Relaxed structures from a DFT study of CF3 adsorbed on Ir(211)

They can include metastable forms and reference structures, such as a clean host or a free molecule. Learned potentials proposed many of the starting structures, and made any amorphous part.

A slab (CF3Ir72), relaxed in rev-vdW-DF2 with the first 36 atoms held:
76
Lattice="10.5678 0 0 -2.1136 10.3543 0 0 0 25" pbc="T T F"
Ir 9.511 0.863 6
Ir 7.397 2.589 6
Ir 5.284 4.314 6
Ir 3.17 6.04 6
Ir 1.057 7.766 6
Ir -1.057 9.492 6
Ir 3.523 0 6.788
Ir 1.409 1.726 6.788
Ir -0.705 3.451 6.788
Ir 7.75 5.177 6.788
Ir 5.636 6.903 6.788
Ir 3.523 8.629 6.788
Ir 5.988 0.863 7.575
Ir 3.875 2.589 7.575
Ir 1.761 4.314 7.575
Ir -0.352 6.04 7.575
Ir 8.102 7.766 7.575
Ir 5.988 9.492 7.575
Ir 0 0 8.363
Ir 8.454 1.726 8.363
Ir 6.341 3.451 8.363
Ir 4.227 5.177 8.363
Ir 2.114 6.903 8.363
Ir 0 8.629 8.363
Ir 2.466 0.863 9.151
Ir 0.352 2.589 9.151
Ir 8.806 4.314 9.151
Ir 6.693 6.04 9.151
Ir 4.579 7.766 9.151
Ir 2.466 9.492 9.151
Ir 7.045 0 9.938
Ir 4.932 1.726 9.938
Ir 2.818 3.451 9.938
Ir 0.705 5.177 9.938
Ir -1.409 6.903 9.938
Ir 7.045 8.629 9.938
Ir 9.496 0.842 10.717
Ir 7.383 2.57 10.719
Ir 5.268 4.296 10.719
Ir 3.156 6.018 10.717
Ir 1.044 7.746 10.72
Ir -1.073 9.475 10.721
Ir 1.39 1.703 11.453
Ir 9.842 3.425 11.456
Ir 7.73 5.153 11.455
Ir 5.618 6.876 11.457
Ir 3.505 8.603 11.455
Ir 1.387 10.326 11.454
Ir 5.994 0.871 12.254
Ir 3.88 2.596 12.256
Ir 1.748 4.335 12.287
Ir -0.35 6.048 12.259
Ir 8.115 7.771 12.259
Ir 6.004 9.49 12.262
Ir 8.456 1.724 13.149
Ir 6.343 3.451 13.147
Ir 4.231 5.179 13.148
Ir 2.12 6.913 13.135
Ir -0.005 8.62 13.145
Ir 0.005 0.003 13.151
Ir 2.461 0.843 13.774
Ir 0.344 2.565 13.772
Ir 8.792 4.293 13.774
Ir 6.683 6.026 13.776
Ir 4.568 7.752 13.776
Ir 2.459 9.482 13.775
Ir 4.875 1.653 14.503
Ir 2.769 3.362 14.5
Ir 0.682 5.099 14.51
Ir 6.982 8.562 14.502
Ir 4.874 10.279 14.498
Ir 9.1 6.821 14.559
C -0.904 6.83 16.529
F 0.173 5.888 16.771
F -0.403 8.003 16.975
F 8.706 6.446 17.401

A slab (CF3Ir72), relaxed in rev-vdW-DF2 with the first 36 atoms held:
76
Lattice="10.5678 0 0 -2.1136 10.3543 0 0 0 25" pbc="T T F"
Ir 9.511 0.863 6
Ir 7.397 2.589 6
Ir 5.284 4.314 6
Ir 3.17 6.04 6
Ir 1.057 7.766 6
Ir -1.057 9.492 6
Ir 3.523 0 6.788
Ir 1.409 1.726 6.788
Ir -0.705 3.451 6.788
Ir 7.75 5.177 6.788
Ir 5.636 6.903 6.788
Ir 3.523 8.629 6.788
Ir 5.988 0.863 7.575
Ir 3.875 2.589 7.575
Ir 1.761 4.314 7.575
Ir -0.352 6.04 7.575
Ir 8.102 7.766 7.575
Ir 5.988 9.492 7.575
Ir 0 0 8.363
Ir 8.454 1.726 8.363
Ir 6.341 3.451 8.363
Ir 4.227 5.177 8.363
Ir 2.114 6.903 8.363
Ir 0 8.629 8.363
Ir 2.466 0.863 9.151
Ir 0.352 2.589 9.151
Ir 8.806 4.314 9.151
Ir 6.693 6.04 9.151
Ir 4.579 7.766 9.151
Ir 2.466 9.492 9.151
Ir 7.045 0 9.938
Ir 4.932 1.726 9.938
Ir 2.818 3.451 9.938
Ir 0.705 5.177 9.938
Ir -1.409 6.903 9.938
Ir 7.045 8.629 9.938
Ir 9.494 0.844 10.717
Ir 7.384 2.569 10.721
Ir 5.267 4.297 10.72
Ir 3.151 6.021 10.716
Ir 1.042 7.746 10.719
Ir -1.072 9.474 10.719
Ir 1.387 1.699 11.456
Ir 9.845 3.428 11.453
Ir 7.726 5.15 11.454
Ir 5.615 6.88 11.455
Ir 3.5 8.606 11.457
Ir 1.39 10.33 11.455
Ir 5.991 0.877 12.259
Ir 3.882 2.593 12.258
Ir 1.784 4.305 12.286
Ir -0.346 6.047 12.256
Ir 8.109 7.772 12.254
Ir 5.984 9.507 12.262
Ir 10.566 0.002 13.149
Ir 6.333 3.445 13.145
Ir 4.236 5.185 13.135
Ir 2.114 6.907 13.148
Ir -0.001 8.631 13.147
Ir 8.456 1.731 13.151
Ir 2.448 0.845 13.774
Ir 0.332 2.576 13.772
Ir 8.788 4.305 13.774
Ir 6.685 6.031 13.775
Ir 4.568 7.752 13.776
Ir 2.454 9.478 13.775
Ir 2.747 3.414 14.511
Ir 0.628 5.111 14.499
Ir 9.099 6.832 14.503
Ir 6.983 8.557 14.497
Ir 4.879 10.279 14.502
Ir 4.864 1.651 14.558
C 4.78 2.22 16.526
F 3.646 3.087 16.774
F 5.836 2.946 16.956
F 4.604 1.208 17.404

A slab (CF3Ir72), relaxed in rev-vdW-DF2 with the first 36 atoms held:
76
Lattice="10.5678 0 0 -2.1136 10.3543 0 0 0 25" pbc="T T F"
Ir 9.511 0.863 6
Ir 7.397 2.589 6
Ir 5.284 4.314 6
Ir 3.17 6.04 6
Ir 1.057 7.766 6
Ir -1.057 9.492 6
Ir 3.523 0 6.788
Ir 1.409 1.726 6.788
Ir -0.705 3.451 6.788
Ir 7.75 5.177 6.788
Ir 5.636 6.903 6.788
Ir 3.523 8.629 6.788
Ir 5.988 0.863 7.575
Ir 3.875 2.589 7.575
Ir 1.761 4.314 7.575
Ir -0.352 6.04 7.575
Ir 8.102 7.766 7.575
Ir 5.988 9.492 7.575
Ir 0 0 8.363
Ir 8.454 1.726 8.363
Ir 6.341 3.451 8.363
Ir 4.227 5.177 8.363
Ir 2.114 6.903 8.363
Ir 0 8.629 8.363
Ir 2.466 0.863 9.151
Ir 0.352 2.589 9.151
Ir 8.806 4.314 9.151
Ir 6.693 6.04 9.151
Ir 4.579 7.766 9.151
Ir 2.466 9.492 9.151
Ir 7.045 0 9.938
Ir 4.932 1.726 9.938
Ir 2.818 3.451 9.938
Ir 0.705 5.177 9.938
Ir -1.409 6.903 9.938
Ir 7.045 8.629 9.938
Ir 9.498 0.843 10.721
Ir 7.381 2.571 10.72
Ir 5.265 4.296 10.717
Ir 3.156 6.021 10.719
Ir 1.042 7.748 10.719
Ir -1.074 9.473 10.717
Ir 1.391 1.702 11.453
Ir 9.84 3.424 11.454
Ir 7.728 5.155 11.455
Ir 5.614 6.88 11.457
Ir 3.503 8.604 11.455
Ir 1.387 10.328 11.456
Ir 5.996 0.867 12.259
Ir 3.897 2.579 12.286
Ir 1.767 4.321 12.256
Ir -0.346 6.047 12.254
Ir 8.098 7.781 12.262
Ir 5.991 9.506 12.259
Ir 8.447 1.72 13.145
Ir 6.349 3.46 13.136
Ir 4.228 5.182 13.148
Ir 2.112 6.905 13.147
Ir -0.002 8.63 13.149
Ir 0.002 0.005 13.151
Ir 2.445 0.851 13.772
Ir 0.334 2.58 13.774
Ir 8.799 4.306 13.775
Ir 6.682 6.026 13.776
Ir 4.568 7.753 13.776
Ir 2.448 9.473 13.775
Ir 4.86 1.688 14.51
Ir 2.741 3.385 14.5
Ir 0.644 5.107 14.503
Ir 9.096 6.831 14.497
Ir 6.993 8.553 14.502
Ir 4.863 10.28 14.559
C 6.892 0.488 16.528
F 5.76 1.355 16.777
F 7.948 1.212 16.962
F 4.602 9.828 17.403

A slab (CF3Ir72), relaxed in rev-vdW-DF2 with the first 36 atoms held:
76
Lattice="10.5678 0 0 -2.1136 10.3543 0 0 0 25" pbc="T T F"
Ir 9.511 0.863 6
Ir 7.397 2.589 6
Ir 5.284 4.314 6
Ir 3.17 6.04 6
Ir 1.057 7.766 6
Ir -1.057 9.492 6
Ir 3.523 0 6.788
Ir 1.409 1.726 6.788
Ir -0.705 3.451 6.788
Ir 7.75 5.177 6.788
Ir 5.636 6.903 6.788
Ir 3.523 8.629 6.788
Ir 5.988 0.863 7.575
Ir 3.875 2.589 7.575
Ir 1.761 4.314 7.575
Ir -0.352 6.04 7.575
Ir 8.102 7.766 7.575
Ir 5.988 9.492 7.575
Ir 0 0 8.363
Ir 8.454 1.726 8.363
Ir 6.341 3.451 8.363
Ir 4.227 5.177 8.363
Ir 2.114 6.903 8.363
Ir 0 8.629 8.363
Ir 2.466 0.863 9.151
Ir 0.352 2.589 9.151
Ir 8.806 4.314 9.151
Ir 6.693 6.04 9.151
Ir 4.579 7.766 9.151
Ir 2.466 9.492 9.151
Ir 7.045 0 9.938
Ir 4.932 1.726 9.938
Ir 2.818 3.451 9.938
Ir 0.705 5.177 9.938
Ir -1.409 6.903 9.938
Ir 7.045 8.629 9.938
Ir 9.496 0.845 10.72
Ir 7.383 2.569 10.716
Ir 5.27 4.294 10.721
Ir 3.153 6.022 10.721
Ir 1.04 7.747 10.716
Ir -1.071 9.473 10.72
Ir 1.389 1.701 11.456
Ir 9.843 3.425 11.456
Ir 7.73 5.151 11.455
Ir 5.612 6.874 11.453
Ir 3.501 8.604 11.455
Ir 1.388 10.329 11.456
Ir 5.988 0.874 12.261
Ir 3.88 2.599 12.259
Ir 1.771 4.321 12.259
Ir -0.341 6.041 12.262
Ir 8.103 7.774 12.255
Ir 5.996 9.494 12.255
Ir 0 0.001 13.148
Ir 8.455 1.726 13.146
Ir 6.345 3.454 13.143
Ir 4.219 5.167 13.147
Ir 2.116 6.908 13.142
Ir 0 8.629 13.146
Ir 2.455 0.851 13.78
Ir 0.343 2.575 13.78
Ir 8.792 4.299 13.774
Ir 6.677 6.029 13.775
Ir 4.572 7.748 13.775
Ir 2.454 9.474 13.774
Ir 4.89 1.638 14.5
Ir 0.628 5.12 14.501
Ir 9.093 6.829 14.496
Ir 6.985 8.555 14.504
Ir 4.872 10.276 14.496
Ir 2.759 3.379 14.557
C 3.201 3.931 16.497
F 4.534 3.878 16.8
F 2.804 5.204 16.814
F 2.573 3.104 17.382
